Relaxed structures from a DFT study of the reaction Al(CH3)2Cl* → Al(CH3)2* + Cl* on Al-terminated θ-CuAl2(001) precovered with 21.9 Cu per nm²

They can include metastable forms and reference structures, such as a clean host or a free molecule. Learned potentials proposed many of the starting structures, and made any amorphous part.

A slab (Al64Cu56), relaxed in rev-vdW-DF2 with the first 48 atoms held:
120
Lattice="12.0884 0 0 0 12.0884 0 0 0 27.5" pbc="T T F"
Al 3.979 0.957 6
Al 10.023 0.957 6
Al 0.957 2.065 6
Al 7.001 2.065 6
Al 5.088 3.979 6
Al 11.132 3.979 6
Al 2.065 5.088 6
Al 8.11 5.088 6
Al 3.979 7.001 6
Al 10.023 7.001 6
Al 0.957 8.11 6
Al 7.001 8.11 6
Al 5.088 10.023 6
Al 11.132 10.023 6
Al 2.065 11.132 6
Al 8.11 11.132 6
Cu 0 0 7.218
Cu 6.044 0 7.218
Cu 3.022 3.022 7.218
Cu 9.066 3.022 7.218
Cu 0 6.044 7.218
Cu 6.044 6.044 7.218
Cu 3.022 9.066 7.218
Cu 9.066 9.066 7.218
Al 2.065 0.957 8.435
Al 8.11 0.957 8.435
Al 5.088 2.065 8.435
Al 11.132 2.065 8.435
Al 0.957 3.979 8.435
Al 7.001 3.979 8.435
Al 3.979 5.088 8.435
Al 10.023 5.088 8.435
Al 2.065 7.001 8.435
Al 8.11 7.001 8.435
Al 5.088 8.11 8.435
Al 11.132 8.11 8.435
Al 0.957 10.023 8.435
Al 7.001 10.023 8.435
Al 3.979 11.132 8.435
Al 10.023 11.132 8.435
Cu 0 0 9.653
Cu 6.044 0 9.653
Cu 3.022 3.022 9.653
Cu 9.066 3.022 9.653
Cu 0 6.044 9.653
Cu 6.044 6.044 9.653
Cu 3.022 9.066 9.653
Cu 9.066 9.066 9.653
Al 2.026 5.056 10.649
Al 7.053 8.044 10.704
Al 11.055 10.064 10.736
Al 3.98 0.976 10.824
Al 10.045 0.954 10.78
Al 6.985 2.079 10.824
Al 5.085 4.016 10.842
Al 11.142 3.951 10.838
Al 8.07 5.069 10.849
Al 10.045 7.012 10.819
Al 4.03 7.087 10.755
Al 0.982 8.061 10.757
Al 2.083 11.129 10.814
Al 8.102 11.157 10.822
Al 0.989 2.044 10.859
Al 5.083 10.018 10.906
Cu 6.056 0.026 12.143
Cu 9.027 3.001 12.121
Cu 3.005 3.133 12.136
Cu 0.07 5.99 12.178
Cu 5.988 6.095 12.194
Cu 2.951 9.155 12.25
Cu 8.994 9.181 12.176
Cu 0.133 12.062 12.16
Cu 2.99 5.935 12.627
Cu 0.348 9.471 12.63
Cu 8.41 6.78 12.747
Cu 6.509 8.643 12.939
Al 10.676 1.529 13.332
Al 4.631 1.712 13.394
Al 7.551 1.526 13.541
Al 10.456 4.609 13.456
Al 10.695 7.739 13.55
Al 1.567 1.624 13.644
Al 4.694 4.489 13.646
Al 7.508 4.563 13.628
Al 10.488 10.7 13.564
Al 1.374 4.322 13.675
Al 1.48 7.553 13.746
Al 4.639 10.539 13.66
Al 7.65 10.792 13.668
Al 4.491 7.541 13.808
Al 1.896 11.043 13.758
Cu 9.196 2.903 14.832
Cu 8.58 8.664 14.786
Cu 11.964 5.941 14.908
Cu 5.912 0.201 15.012
Cu 9.322 0.292 14.991
Cu 11.806 2.844 15.007
Cu 9.201 6.19 15.042
Cu 11.892 0.106 15.139
Cu 3.412 0.51 15.107
Cu 6.005 2.943 15.057
Cu 2.875 9.118 15.139
Cu 0.294 9.522 15.147
Cu 2.972 5.818 15.163
Cu 6.128 9.227 15.293
Cu 3.424 3.158 15.379
Al 6.977 6.949 15.84
Cu 5.237 5.155 15.99
Cu 10.796 7.849 16.023
Cu 10.173 10.273 15.975
Cu 7.72 4.469 16.104
Cu 7.705 10.93 16.14
Cu 7.633 1.547 16.197
Cu 1.537 1.676 16.172
Cu 1.278 4.301 16.185
Cu 10.466 4.506 16.216
Cu 1.357 7.435 16.195
Cu 4.497 7.572 16.233
Cu 4.404 10.641 16.236
Cu 1.83 11.164 16.264
